Relaxed structures: P4/mbm Nb3B2(100) on P63/mcm Ti5Si3(10-11)

6 cells of Nb3B2(100) on 2 of Ti5Si3(10-11), with [01-2] along [11-2-3]; the film is strained by +3.1% and −2.9% in the plane and −0.1% along its normal. The learned potential PET-MAD placed the film on the substrate, for up to three pairs of terminations. DFT then relaxed up to 6 Å on each side of the interface, with the rest of the substrate held and the rest of the film rigid, and the same atoms of each slab alone.

The interface (48 B, 72 Nb, 36 Si and 60 Ti atoms), relaxed in r2SCAN+rVV10:
216
Lattice="-3.72 8.2195 0 -11.16 -8.2195 0 0 0 38.4" pbc="T T F"
Ti -7.338 -1.895 7.505
Ti -3.618 6.325 7.505
Si -5.863 -4.138 7.657
Si -2.143 4.081 7.657
Si -8.111 0.535 7.84
Si -0.671 0.535 7.84
Ti -11.04 -5.171 8.01
Ti -13.007 0.364 8.043
Ti -5.567 0.364 8.043
Ti -7.32 3.048 8.01
Si -9.711 -3.002 8.263
Si -5.991 5.218 8.263
Ti -12.053 -2.259 8.948
Ti -4.613 -2.259 8.948
Ti -10.183 1.747 8.862
Ti -2.743 1.747 8.862
Si -8.896 -5.769 9.408
Si -5.176 2.45 9.408
Ti -7.501 -3.533 9.46
Ti -3.781 4.687 9.46
Ti -9.313 -1.031 9.775
Ti -1.873 -1.031 9.775
Si -14.104 -1.088 9.87
Si -6.665 -1.088 9.87
Si -12.604 -4.596 10.136
Si -8.884 3.623 10.136
Ti -11.154 -6.777 10.165
Ti -7.434 1.443 10.165
Ti -10.226 -3.911 10.804
Ti -12.088 0.172 10.82
Ti -4.648 0.172 10.82
Ti -6.506 4.308 10.804
Si -9.695 0.898 11.385
Si -2.255 0.898 11.385
Ti -7.415 -5.131 11.455
Ti -3.695 3.089 11.455
Ti -13.006 -2.689 11.827
Si -8.235 -2.653 11.8
Ti -5.566 -2.689 11.827
Si -4.515 5.567 11.8
Si -9.69 -6.219 12.224
Ti -7.446 -0.177 12.167
Si -5.97 2.001 12.224
Ti -3.726 8.043 12.167
Ti -12.09 -5.521 12.798
Ti -10.23 -1.411 12.799
Ti -2.79 -1.411 12.799
Ti -8.37 2.698 12.798
Si -5.182 -0.685 13.335
Si -12.614 -0.676 13.411
Ti -11.132 1.44 13.441
Ti -3.702 1.448 13.479
Ti -9.326 -4.193 13.726
Si -6.664 -4.295 13.797
Ti -5.537 3.962 13.78
Si -2.904 3.887 13.902
Ti -7.421 -1.81 14.13
Ti -3.668 6.395 14.216
Si -8.948 0.256 14.299
Si -1.481 0.305 14.327
Ti -4.642 -2.937 14.633
Ti -12.12 -2.935 14.749
Ti -10.261 -7.094 14.767
Ti -6.52 1.086 14.751
Si -9.775 -2.198 15.328
Si -5.954 5.927 15.364
Ti -3.809 -0.171 15.495
Si -8.233 -5.758 15.585
Ti -11.233 -0.007 15.741
Ti -9.186 2.326 15.658
Si -4.528 2.344 15.845
Ti -1.983 2.149 16.005
Ti -7.602 -3.408 16.122
Si -6.024 -1.323 16.334
Ti -3.494 4.751 16.333
Ti -10.688 -4.511 16.369
Si -13.457 -1.116 16.41
Ti -6.624 3.575 16.396
Ti -8.397 -0.583 16.83
Si -5.227 -3.756 16.952
Ti -1.047 -0.62 16.978
Ti -9.695 -6.247 17.634
Ti -3.801 -1.878 17.559
Ti -6.133 1.043 17.568
Ti -11.359 -2.111 17.696
Ti -10.481 2.728 17.808
Si -12.862 -4.434 18.031
Si -3.255 0.525 17.976
Si -5.248 5.154 18.114
Si -8.961 -3.544 18.227
Si -10.352 0.228 18.173
Ti -4.197 2.803 18.666
Ti -6.596 -2.721 18.852
Ti -12.944 -0.079 18.881
Ti -1.058 1.408 18.937
Ti -7.407 3.917 18.965
Nb -2.891 5.654 19.595
Nb -8.452 1.452 19.71
Nb -10.948 -3.974 19.786
Nb -2.248 -1.186 19.799
Nb -5.259 0.053 19.795
Nb -7.936 -5.359 19.949
B -6.194 2.252 20.113
B -11.873 -1.792 20.174
B -3.1 1.004 20.171
B -9.396 3.653 20.168
B -3.759 7.831 20.186
B -8.675 -3.165 20.264
Nb -7.76 -0.989 20.687
Nb -10.839 0.339 20.736
Nb -2.18 3.148 20.736
Nb -5.254 4.459 20.747
Nb -10.243 -6.478 20.782
Nb -4.622 -2.398 20.758
B -12.382 -2.943 21.433
B -6.744 1.124 21.414
B -4.266 6.626 21.426
B -9.276 -4.3 21.522
B -3.631 -0.206 21.471
B -9.85 2.495 21.473
Nb -6.965 -3.406 21.929
Nb -10.097 -2.05 21.913
Nb -13.185 -0.69 21.896
Nb -1.391 0.705 21.921
Nb -4.491 2.057 21.889
Nb -7.586 3.396 21.899
Nb -8.838 0.649 22.75
Nb -11.345 -4.801 22.796
Nb -5.737 -0.71 22.767
Nb -11.957 2.033 22.815
Nb -3.27 4.783 22.756
Nb -6.362 6.145 22.775
B -10.481 -7.047 23.24
B -4.89 -2.949 23.23
B -7.994 -1.57 23.211
B -11.104 -0.201 23.218
B -2.425 2.545 23.221
B -5.519 3.9 23.218
Nb -8.982 -3.729 23.896
Nb -12.085 -2.361 23.882
Nb -3.4 0.375 23.885
Nb -6.496 1.736 23.874
Nb -9.59 3.108 23.887
Nb -4.019 7.222 23.884
B -9.963 -5.892 24.535
B -4.372 -1.791 24.527
B -7.471 -0.419 24.509
B -10.571 0.951 24.518
B -1.903 3.699 24.521
B -4.994 5.059 24.515
Nb -6.63 -2.664 24.984
Nb -9.73 -1.294 24.984
Nb -12.83 0.076 24.984
Nb -1.05 1.446 24.984
Nb -4.15 2.816 24.984
Nb -7.25 4.186 24.984
Nb -7.871 -5.402 25.877
Nb -10.971 -4.032 25.877
Nb -2.291 -1.292 25.877
Nb -5.391 0.078 25.877
Nb -8.491 1.448 25.877
Nb -2.911 5.557 25.877
B -8.717 -3.154 26.318
B -11.817 -1.784 26.318
B -3.137 0.956 26.318
B -6.237 2.326 26.318
B -9.337 3.696 26.318
B -3.757 7.805 26.318
Nb -10.221 -6.483 26.958
Nb -4.641 -2.373 26.958
Nb -7.741 -1.003 26.958
Nb -10.841 0.367 26.958
Nb -2.161 3.106 26.958
Nb -5.261 4.476 26.958
B -9.24 -4.32 27.625
B -12.34 -2.95 27.625
B -3.66 -0.21 27.625
B -6.76 1.16 27.625
B -9.86 2.53 27.625
B -4.28 6.64 27.625
Nb -6.99 -3.447 28.07
Nb -10.09 -2.077 28.07
Nb -13.19 -0.707 28.07
Nb -1.41 0.662 28.07
Nb -4.51 2.032 28.07
Nb -7.61 3.402 28.07
Nb -11.334 -4.823 28.911
Nb -5.754 -0.713 28.911
Nb -8.854 0.657 28.911
Nb -11.954 2.027 28.911
Nb -3.274 4.767 28.911
Nb -6.374 6.136 28.911
B -10.514 -7.129 29.331
B -4.934 -3.019 29.331
B -8.034 -1.649 29.331
B -11.134 -0.279 29.331
B -2.454 2.461 29.331
B -5.554 3.831 29.331
Nb -8.983 -3.752 30.206
Nb -12.083 -2.382 30.206
Nb -3.403 0.358 30.206
Nb -6.503 1.728 30.206
Nb -9.603 3.097 30.206
Nb -4.023 7.207 30.206
B -9.991 -5.964 30.516
B -4.411 -1.854 30.516
B -7.511 -0.484 30.516
B -10.611 0.886 30.516
B -1.932 3.626 30.516
B -5.032 4.996 30.516
Nb -6.562 -2.511 30.994
Nb -9.662 -1.141 30.994
Nb -12.762 0.229 30.994
Nb -0.982 1.599 30.994
Nb -4.082 2.969 30.994
Nb -7.182 4.338 30.994

The strained slab of P4/mbm Nb3B2(100) alone (48 B and 72 Nb atoms), relaxed in r2SCAN+rVV10:
120
Lattice="-3.72 8.2195 0 -11.16 -8.2195 0 0 0 25.6" pbc="T T F"
Nb -7.824 -5.391 7.238
Nb -10.924 -4.021 7.238
Nb -2.244 -1.281 7.238
Nb -5.344 0.089 7.238
Nb -8.444 1.459 7.238
Nb -2.864 5.568 7.238
B -8.78 -3.393 7.687
B -11.88 -2.023 7.687
B -3.2 0.717 7.687
B -6.3 2.087 7.687
B -9.4 3.456 7.687
B -3.82 7.566 7.687
Nb -10.255 -6.663 8.021
Nb -4.675 -2.553 8.021
Nb -7.776 -1.183 8.021
Nb -10.875 0.187 8.021
Nb -2.196 2.927 8.021
Nb -5.295 4.297 8.021
B -9.306 -4.546 8.894
B -12.406 -3.176 8.894
B -3.726 -0.436 8.894
B -6.826 0.934 8.894
B -9.926 2.304 8.894
B -4.346 6.413 8.894
Nb -6.985 -3.545 9.286
Nb -10.085 -2.175 9.286
Nb -13.185 -0.805 9.286
Nb -1.405 0.565 9.286
Nb -4.505 1.934 9.286
Nb -7.605 3.304 9.286
Nb -11.345 -4.952 10.146
Nb -5.765 -0.842 10.146
Nb -8.865 0.528 10.146
Nb -11.965 1.898 10.146
Nb -3.285 4.638 10.146
Nb -6.385 6.008 10.146
B -10.485 -7.166 10.57
B -4.905 -3.056 10.57
B -8.005 -1.686 10.57
B -11.105 -0.316 10.57
B -2.425 2.424 10.57
B -5.525 3.794 10.57
Nb -8.989 -3.856 11.259
Nb -12.089 -2.486 11.259
Nb -3.409 0.254 11.259
Nb -6.509 1.624 11.259
Nb -9.609 2.994 11.26
Nb -4.029 7.104 11.26
B -9.968 -6.016 11.887
B -4.388 -1.907 11.887
B -7.488 -0.537 11.887
B -10.588 0.833 11.887
B -1.908 3.573 11.887
B -5.008 4.943 11.887
Nb -6.642 -2.787 12.355
Nb -9.742 -1.417 12.355
Nb -12.842 -0.047 12.355
Nb -1.062 1.323 12.355
Nb -4.162 2.693 12.355
Nb -7.263 4.063 12.355
Nb -7.883 -5.525 13.248
Nb -10.983 -4.156 13.248
Nb -2.303 -1.416 13.248
Nb -5.403 -0.046 13.248
Nb -8.503 1.324 13.248
Nb -2.923 5.434 13.248
B -8.729 -3.277 13.689
B -11.829 -1.908 13.689
B -3.149 0.832 13.689
B -6.249 2.202 13.689
B -9.349 3.572 13.689
B -3.769 7.682 13.689
Nb -10.234 -6.606 14.329
Nb -4.654 -2.497 14.329
Nb -7.754 -1.127 14.329
Nb -10.854 0.243 14.329
Nb -2.174 2.983 14.329
Nb -5.274 4.353 14.329
B -9.252 -4.443 14.996
B -12.352 -3.073 14.996
B -3.672 -0.333 14.996
B -6.772 1.037 14.996
B -9.872 2.407 14.996
B -4.292 6.516 14.996
Nb -7.002 -3.571 15.441
Nb -10.102 -2.201 15.441
Nb -13.202 -0.831 15.441
Nb -1.422 0.539 15.441
Nb -4.522 1.909 15.441
Nb -7.622 3.279 15.441
Nb -11.346 -4.946 16.282
Nb -5.766 -0.836 16.282
Nb -8.866 0.534 16.282
Nb -11.966 1.903 16.282
Nb -3.286 4.643 16.282
Nb -6.386 6.013 16.282
B -10.526 -7.252 16.702
B -4.946 -3.142 16.702
B -8.046 -1.772 16.702
B -11.146 -0.402 16.702
B -2.466 2.338 16.702
B -5.566 3.707 16.702
Nb -8.996 -3.876 17.577
Nb -12.096 -2.506 17.577
Nb -3.416 0.234 17.577
Nb -6.516 1.604 17.577
Nb -9.616 2.974 17.577
Nb -4.036 7.084 17.577
B -10.004 -6.087 17.887
B -4.424 -1.978 17.887
B -7.524 -0.608 17.887
B -10.624 0.762 17.887
B -1.944 3.502 17.887
B -5.044 4.872 17.887
Nb -6.574 -2.634 18.365
Nb -9.674 -1.265 18.365
Nb -12.774 0.105 18.365
Nb -0.994 1.475 18.365
Nb -4.094 2.845 18.365
Nb -7.194 4.215 18.365

The interface (48 B, 72 Nb, 36 Si and 60 Ti atoms), relaxed in r2SCAN+rVV10:
216
Lattice="-3.72 8.2195 0 -11.16 -8.2195 0 0 0 38.4" pbc="T T F"
Ti -8.293 -4.993 7.449
Ti -4.573 3.226 7.449
Ti -10.425 -0.671 7.617
Ti -2.985 -0.671 7.617
Ti -7.326 -1.91 7.833
Ti -3.606 6.31 7.833
Si -5.96 -4.116 7.857
Si -2.24 4.103 7.857
Si -8.2 0.494 8.157
Si -0.76 0.494 8.157
Ti -11.096 -5.191 8.405
Ti -12.995 0.514 8.388
Ti -5.555 0.514 8.388
Ti -7.376 3.029 8.405
Si -9.665 -3.019 8.52
Si -5.945 5.2 8.52
Ti -10.232 1.757 9.197
Ti -2.792 1.757 9.197
Ti -12.086 -2.306 9.261
Ti -4.646 -2.306 9.261
Si -8.912 -5.717 9.835
Si -5.192 2.502 9.835
Ti -7.469 -3.527 9.881
Ti -3.749 4.692 9.881
Si -14.089 -1.083 10.21
Ti -9.303 -1.074 10.194
Si -6.649 -1.083 10.21
Ti -1.863 -1.074 10.194
Ti -11.163 -6.798 10.522
Ti -7.443 1.421 10.522
Si -12.609 -4.628 10.569
Si -8.889 3.591 10.569
Ti -10.239 -3.901 11.197
Ti -12.077 0.171 11.185
Ti -4.637 0.171 11.185
Ti -6.519 4.318 11.197
Si -9.694 0.901 11.763
Si -2.254 0.901 11.763
Ti -7.423 -5.134 11.876
Ti -3.703 3.086 11.876
Ti -13.013 -2.682 12.195
Si -8.243 -2.667 12.199
Ti -5.573 -2.682 12.195
Si -4.523 5.552 12.199
Ti -7.44 -0.198 12.516
Ti -3.72 8.021 12.516
Si -9.701 -6.239 12.614
Si -5.981 1.98 12.614
Ti -12.09 -5.521 13.183
Ti -10.23 -1.411 13.183
Ti -2.79 -1.411 13.183
Ti -8.37 2.698 13.183
Si -12.6 -0.696 13.743
Si -5.176 -0.735 13.822
Ti -3.717 1.441 13.818
Ti -11.181 1.501 13.914
Ti -5.584 4.005 14.106
Si -2.93 3.96 14.114
Ti -9.317 -4.296 14.25
Si -6.639 -4.259 14.269
Ti -3.699 6.448 14.517
Ti -7.47 -1.786 14.608
Si -1.483 0.391 14.583
Si -8.959 0.375 14.667
Ti -6.563 1.156 15.009
Ti -10.2 -7.137 15.159
Ti -12.126 -3.03 15.154
Ti -4.687 -2.975 15.273
Si -5.977 5.946 15.715
Si -9.773 -2.341 15.85
Ti -11.205 -0.202 15.914
Si -4.55 2.394 16.007
Ti -1.857 2.412 16.03
Ti -3.736 -0.051 16.094
Ti -9.242 2.365 16.315
Si -8.198 -5.969 16.429
Ti -3.666 4.736 16.412
Ti -7.568 -3.448 16.665
Si -13.429 -1.311 16.702
Si -6.019 -1.317 16.807
Ti -6.623 3.678 16.866
Ti -10.376 -4.801 16.972
Ti -0.908 -0.414 16.979
Ti -8.514 -0.54 17.34
Ti -6.299 1.147 17.446
Si -12.729 -3.979 17.816
Ti -3.764 -1.978 17.921
Si -10.536 0.927 18.083
Si -5.134 5.419 18.229
Ti -13.22 0.696 18.256
Ti -11.36 -1.577 18.383
Ti -3.623 2.521 18.369
Ti -5.382 -3.783 18.584
Si -0.878 1.864 18.582
Si -8.47 -2.588 19.003
Nb -7.728 -5.079 19.162
Si -6.051 2.872 19.24
Nb -8.385 1.815 19.337
Nb -2.852 5.938 19.3
Nb -2.128 -0.531 19.405
Nb -5.282 0.218 19.449
Nb -10.803 -3.877 19.545
B -6.827 -3.03 20.346
B -9.95 -1.717 20.286
B -12.968 -0.337 20.281
B -7.535 3.866 20.342
B -1.251 1.171 20.524
B -4.424 2.472 20.45
Nb -10.775 0.613 20.62
Nb -10.119 -6.207 20.707
Nb -4.564 -2.061 20.75
Nb -7.651 -0.679 20.692
Nb -2.106 3.397 20.698
Nb -5.191 4.829 20.72
Nb -11.993 -2.142 21.527
Nb -9.558 3.358 21.531
Nb -8.879 -3.521 21.563
Nb -3.378 0.659 21.617
Nb -6.465 1.99 21.643
Nb -3.917 7.494 21.574
B -8.061 -5.746 21.93
B -8.71 1.127 21.929
B -3.09 5.244 21.929
B -11.146 -4.371 21.983
B -2.466 -1.569 21.969
B -5.625 -0.223 21.998
Nb -9.639 -1.023 22.618
Nb -12.732 0.344 22.641
Nb -6.568 -2.377 22.66
Nb -0.965 1.735 22.714
Nb -4.083 3.118 22.691
Nb -7.188 4.492 22.654
B -7.527 -4.573 23.277
B -10.622 -3.187 23.281
B -13.726 -1.82 23.271
B -1.961 -0.437 23.304
B -5.077 0.932 23.323
B -8.185 2.303 23.29
Nb -10.418 1.412 23.745
Nb -9.785 -5.437 23.764
Nb -12.881 -4.056 23.758
Nb -4.222 -1.308 23.783
Nb -7.332 0.05 23.776
Nb -4.826 5.544 23.764
Nb -8.558 -2.695 24.64
Nb -11.645 -1.328 24.634
Nb -14.747 0.043 24.646
Nb -9.18 4.158 24.642
Nb -2.979 1.424 24.657
Nb -6.083 2.799 24.659
B -11.881 -5.919 25.1
B -6.301 -1.809 25.1
B -9.401 -0.439 25.1
B -12.501 0.93 25.1
B -3.821 3.67 25.1
B -6.921 5.04 25.1
Nb -7.802 -5.134 25.754
Nb -10.902 -3.764 25.754
Nb -2.222 -1.024 25.754
Nb -5.322 0.345 25.754
Nb -8.422 1.715 25.754
Nb -2.842 5.825 25.754
B -6.826 -2.983 26.372
B -9.926 -1.613 26.372
B -13.026 -0.244 26.372
B -1.246 1.126 26.372
B -4.346 2.496 26.372
B -7.446 3.866 26.372
Nb -10.141 -6.191 26.85
Nb -4.561 -2.081 26.85
Nb -7.661 -0.711 26.85
Nb -10.761 0.659 26.85
Nb -2.081 3.399 26.85
Nb -5.181 4.769 26.85
Nb -8.916 -3.48 27.722
Nb -12.016 -2.11 27.722
Nb -3.336 0.63 27.722
Nb -6.436 2 27.722
Nb -9.536 3.37 27.722
Nb -3.956 7.48 27.722
B -8.062 -5.712 28.201
B -11.162 -4.342 28.201
B -2.482 -1.602 28.201
B -5.582 -0.232 28.201
B -8.682 1.137 28.201
B -3.102 5.247 28.201
Nb -6.561 -2.392 28.798
Nb -9.661 -1.022 28.798
Nb -12.76 0.348 28.798
Nb -0.981 1.718 28.798
Nb -4.08 3.088 28.798
Nb -7.18 4.458 28.798
B -7.537 -4.54 29.467
B -10.637 -3.17 29.467
B -13.737 -1.8 29.467
B -1.957 -0.43 29.467
B -5.057 0.94 29.467
B -8.157 2.31 29.467
Nb -9.783 -5.398 29.961
Nb -12.883 -4.028 29.961
Nb -4.203 -1.288 29.961
Nb -7.303 0.082 29.961
Nb -10.403 1.452 29.961
Nb -4.823 5.562 29.961
Nb -8.529 -2.65 30.784
Nb -11.629 -1.28 30.784
Nb -14.728 0.09 30.784
Nb -2.949 1.46 30.784
Nb -6.049 2.83 30.784
Nb -9.149 4.2 30.784
B -11.924 -6.032 31.009
B -6.344 -1.923 31.009
B -9.444 -0.553 31.009
B -12.544 0.817 31.009
B -3.864 3.557 31.009
B -6.964 4.927 31.009

The strained slab of P4/mbm Nb3B2(100) alone (48 B and 72 Nb atoms), relaxed in r2SCAN+rVV10:
120
Lattice="-3.72 8.2195 0 -11.16 -8.2195 0 0 0 25.6" pbc="T T F"
Nb -7.728 -4.977 7.083
Nb -10.832 -3.597 7.081
Nb -2.152 -0.865 7.083
Nb -5.247 0.51 7.082
Nb -8.342 1.875 7.082
Nb -2.759 5.983 7.082
B -6.845 -3.025 7.891
B -9.943 -1.654 7.892
B -13.045 -0.283 7.891
B -1.265 1.084 7.891
B -4.364 2.456 7.892
B -7.465 3.826 7.891
Nb -10.141 -6.225 8.128
Nb -4.562 -2.116 8.128
Nb -7.662 -0.746 8.128
Nb -10.762 0.624 8.128
Nb -2.082 3.362 8.128
Nb -5.182 4.734 8.128
Nb -8.911 -3.489 9.042
Nb -12.012 -2.118 9.041
Nb -3.331 0.621 9.041
Nb -6.432 1.992 9.042
Nb -9.532 3.361 9.041
Nb -3.952 7.471 9.041
B -8.057 -5.725 9.411
B -11.157 -4.354 9.41
B -2.477 -1.615 9.411
B -5.577 -0.244 9.41
B -8.677 1.125 9.411
B -3.096 5.235 9.411
Nb -6.537 -2.361 10.134
Nb -9.636 -0.991 10.134
Nb -12.737 0.38 10.134
Nb -0.956 1.749 10.133
Nb -4.057 3.119 10.134
Nb -7.156 4.489 10.134
B -7.535 -4.555 10.794
B -10.635 -3.185 10.794
B -13.736 -1.815 10.794
B -1.955 -0.445 10.794
B -5.055 0.925 10.794
B -8.155 2.295 10.794
Nb -9.784 -5.424 11.228
Nb -12.883 -4.054 11.228
Nb -4.204 -1.314 11.228
Nb -7.303 0.056 11.228
Nb -10.404 1.425 11.228
Nb -4.824 5.535 11.228
Nb -8.547 -2.691 12.124
Nb -11.647 -1.321 12.124
Nb -14.747 0.049 12.124
Nb -2.967 1.419 12.124
Nb -6.067 2.789 12.124
Nb -9.167 4.159 12.124
B -11.874 -5.917 12.576
B -6.294 -1.807 12.576
B -9.394 -0.437 12.576
B -12.494 0.933 12.576
B -3.814 3.673 12.576
B -6.914 5.043 12.576
Nb -7.795 -5.132 13.23
Nb -10.895 -3.762 13.23
Nb -2.215 -1.022 13.23
Nb -5.314 0.348 13.23
Nb -8.414 1.718 13.23
Nb -2.834 5.828 13.23
B -6.819 -2.981 13.848
B -9.919 -1.611 13.848
B -13.019 -0.241 13.848
B -1.239 1.129 13.848
B -4.339 2.499 13.848
B -7.439 3.869 13.848
Nb -10.134 -6.189 14.327
Nb -4.554 -2.079 14.327
Nb -7.654 -0.709 14.327
Nb -10.754 0.661 14.327
Nb -2.074 3.401 14.327
Nb -5.174 4.771 14.327
Nb -8.909 -3.477 15.199
Nb -12.009 -2.107 15.199
Nb -3.329 0.632 15.199
Nb -6.429 2.002 15.199
Nb -9.529 3.372 15.199
Nb -3.949 7.482 15.199
B -8.055 -5.71 15.678
B -11.155 -4.34 15.678
B -2.475 -1.6 15.678
B -5.575 -0.23 15.678
B -8.675 1.14 15.678
B -3.095 5.25 15.678
Nb -6.553 -2.389 16.275
Nb -9.653 -1.019 16.275
Nb -12.753 0.351 16.275
Nb -0.973 1.721 16.275
Nb -4.073 3.09 16.275
Nb -7.173 4.46 16.275
B -7.53 -4.537 16.944
B -10.63 -3.167 16.944
B -13.73 -1.797 16.944
B -1.95 -0.428 16.944
B -5.05 0.942 16.944
B -8.15 2.312 16.944
Nb -9.776 -5.396 17.438
Nb -12.876 -4.026 17.438
Nb -4.196 -1.286 17.438
Nb -7.296 0.084 17.438
Nb -10.396 1.454 17.438
Nb -4.816 5.564 17.438
Nb -8.521 -2.647 18.26
Nb -11.621 -1.278 18.26
Nb -14.721 0.092 18.26
Nb -2.941 1.462 18.26
Nb -6.041 2.832 18.26
Nb -9.141 4.202 18.26
B -11.917 -6.03 18.486
B -6.337 -1.92 18.486
B -9.437 -0.55 18.486
B -12.537 0.82 18.486
B -3.857 3.56 18.486
B -6.957 4.929 18.486

The interface (48 B, 72 Nb, 36 Si and 60 Ti atoms), relaxed in r2SCAN+rVV10:
216
Lattice="-3.72 8.2195 0 -11.16 -8.2195 0 0 0 38.4" pbc="T T F"
Ti -7.338 -1.895 7.415
Ti -3.618 6.325 7.415
Si -5.863 -4.138 7.567
Si -2.143 4.081 7.567
Si -8.111 0.535 7.75
Si -0.671 0.535 7.75
Ti -11.04 -5.171 7.92
Ti -7.32 3.048 7.92
Ti -13.007 0.364 7.953
Ti -5.567 0.364 7.953
Si -9.711 -3.002 8.173
Si -5.991 5.218 8.173
Ti -10.183 1.747 8.772
Ti -2.743 1.747 8.772
Ti -12.053 -2.259 8.858
Ti -4.613 -2.259 8.858
Si -8.896 -5.769 9.318
Si -5.176 2.45 9.318
Ti -7.501 -3.533 9.37
Ti -3.781 4.687 9.37
Ti -9.313 -1.031 9.685
Ti -1.873 -1.031 9.685
Si -14.104 -1.088 9.78
Si -6.665 -1.088 9.78
Si -12.604 -4.596 10.046
Si -8.884 3.623 10.046
Ti -11.154 -6.777 10.075
Ti -7.434 1.443 10.075
Ti -10.226 -3.911 10.714
Ti -12.088 0.172 10.73
Ti -4.648 0.172 10.73
Ti -6.506 4.308 10.714
Si -9.695 0.898 11.295
Si -2.255 0.898 11.295
Ti -7.415 -5.131 11.365
Ti -3.695 3.089 11.365
Ti -13.006 -2.689 11.737
Si -8.235 -2.653 11.71
Ti -5.566 -2.689 11.737
Si -4.515 5.567 11.71
Si -9.69 -6.219 12.134
Ti -7.446 -0.177 12.077
Si -5.97 2.001 12.134
Ti -3.726 8.043 12.077
Ti -12.09 -5.521 12.708
Ti -10.23 -1.411 12.709
Ti -2.79 -1.411 12.709
Ti -8.37 2.698 12.708
Si -12.579 -0.689 13.316
Si -5.193 -0.701 13.311
Ti -3.728 1.468 13.344
Ti -11.15 1.48 13.398
Ti -9.277 -4.259 13.676
Ti -5.624 3.994 13.696
Si -2.964 3.956 13.69
Si -6.656 -4.254 13.774
Ti -3.704 6.454 14.032
Ti -7.44 -1.799 14.134
Si -8.916 0.371 14.144
Si -1.485 0.36 14.108
Ti -12.106 -2.979 14.579
Ti -10.226 -7.129 14.65
Ti -6.529 1.132 14.727
Ti -4.708 -2.972 14.841
Si -6.025 6.016 15.238
Si -9.725 -2.314 15.272
Ti -3.766 -0.102 15.431
Ti -11.088 -0.061 15.595
Ti -1.919 2.305 15.571
Ti -9.276 2.402 15.573
Si -4.51 2.449 15.608
Si -8.223 -5.839 15.732
Ti -3.821 4.945 16.014
Ti -10.458 -4.749 16.206
Si -13.333 -1.154 16.177
Si -6.013 -1.144 16.241
Ti -7.553 -3.338 16.471
Ti -8.495 -0.458 16.622
Ti -0.873 -0.463 16.594
Ti -6.421 3.745 16.584
Si -12.71 -3.902 16.865
Si -8.803 4.159 17.309
Ti -10.916 -2.234 17.56
Si -2.803 0.805 17.603
Ti -5.495 1.043 17.56
Ti -9.808 -7.107 17.865
Ti -4.038 -1.688 18.11
Ti -3.86 3.408 18.083
Ti -8.058 1.678 18.24
Ti -10.957 2.371 18.18
Ti -13.774 -2.38 18.433
Si -5.243 5.673 18.48
Si -9.973 -4.633 18.68
Ti -1.252 2.651 18.683
Ti -6.825 -1.127 18.75
Si -9.871 0.041 18.969
Nb -6.675 3.378 19.419
Nb -9.062 -2.375 19.532
Nb -12.283 -0.837 19.529
Nb -0.722 0.107 19.477
Nb -6.11 -3.691 19.58
Nb -3.713 1.542 19.767
B -2.661 3.775 20.245
B -10.791 -5.892 20.261
B -5.224 -1.616 20.344
B -11.32 1.108 20.324
B -8.274 -0.225 20.376
B -5.819 5.169 20.487
Nb -11.562 -3.461 20.666
Nb -8.465 -4.901 20.777
Nb -6.103 0.714 20.784
Nb -9.125 2.058 20.775
Nb -3.593 6.046 20.823
Nb -2.924 -0.768 20.887
Nb -7.281 -2.107 21.64
Nb -10.338 -0.764 21.633
Nb -13.477 0.561 21.608
Nb -1.674 1.95 21.63
Nb -4.764 3.318 21.656
Nb -7.914 4.753 21.669
B -9.511 -3.005 22.02
B -12.614 -1.642 22.018
B -6.43 -4.347 22.055
B -0.831 -0.266 22.066
B -3.942 1.106 22.139
B -7.06 2.529 22.054
Nb -10.486 -5.162 22.673
Nb -4.92 -1.024 22.732
Nb -8.018 0.365 22.733
Nb -11.112 1.692 22.726
Nb -2.402 4.42 22.7
Nb -5.533 5.804 22.757
B -12.093 -0.48 23.348
B -11.456 -7.326 23.355
B -5.908 -3.198 23.377
B -8.995 -1.837 23.364
B -3.404 2.278 23.393
B -6.523 3.642 23.375
Nb -8.156 -4.084 23.827
Nb -11.24 -2.718 23.802
Nb -8.784 2.781 23.846
Nb -3.18 6.865 23.834
Nb -2.557 0.028 23.856
Nb -5.671 1.405 23.851
Nb -9.387 -6.831 24.707
Nb -3.816 -2.713 24.725
Nb -6.91 -1.339 24.719
Nb -10.014 0.024 24.713
Nb -1.319 2.768 24.707
Nb -4.423 4.133 24.721
B -10.234 -4.574 25.17
B -13.334 -3.205 25.17
B -4.654 -0.465 25.17
B -7.754 0.905 25.17
B -10.854 2.275 25.17
B -5.274 6.385 25.17
Nb -6.155 -3.79 25.824
Nb -9.255 -2.42 25.824
Nb -12.354 -1.05 25.824
Nb -0.575 0.32 25.824
Nb -3.675 1.69 25.824
Nb -6.775 3.06 25.824
B -10.759 -5.748 26.442
B -5.179 -1.639 26.442
B -8.279 -0.269 26.442
B -11.379 1.101 26.442
B -2.699 3.841 26.442
B -5.799 5.211 26.442
Nb -8.494 -4.846 26.921
Nb -11.594 -3.476 26.921
Nb -2.914 -0.736 26.921
Nb -6.014 0.634 26.921
Nb -9.114 2.003 26.921
Nb -3.534 6.113 26.921
Nb -7.269 -2.135 27.793
Nb -10.369 -0.765 27.793
Nb -13.469 0.605 27.793
Nb -1.689 1.975 27.793
Nb -4.789 3.345 27.793
Nb -7.889 4.715 27.793
B -6.415 -4.367 28.271
B -9.515 -2.998 28.271
B -12.615 -1.628 28.271
B -0.835 -0.258 28.271
B -3.935 1.112 28.271
B -7.035 2.482 28.271
Nb -10.493 -5.157 28.869
Nb -4.913 -1.047 28.869
Nb -8.013 0.323 28.869
Nb -11.113 1.693 28.869
Nb -2.433 4.433 28.869
Nb -5.533 5.803 28.869
B -11.47 -7.305 29.538
B -5.89 -3.195 29.538
B -8.99 -1.825 29.538
B -12.09 -0.455 29.538
B -3.41 2.285 29.538
B -6.51 3.655 29.538
Nb -8.136 -4.053 30.032
Nb -11.236 -2.683 30.032
Nb -2.556 0.057 30.032
Nb -5.656 1.426 30.032
Nb -8.756 2.796 30.032
Nb -3.176 6.906 30.032
Nb -9.361 -6.785 30.854
Nb -3.781 -2.675 30.854
Nb -6.881 -1.305 30.854
Nb -9.981 0.065 30.854
Nb -1.301 2.805 30.854
Nb -4.402 4.175 30.854
B -10.277 -4.688 31.08
B -13.377 -3.318 31.08
B -4.697 -0.578 31.08
B -7.797 0.792 31.08
B -10.897 2.162 31.08
B -5.317 6.272 31.08
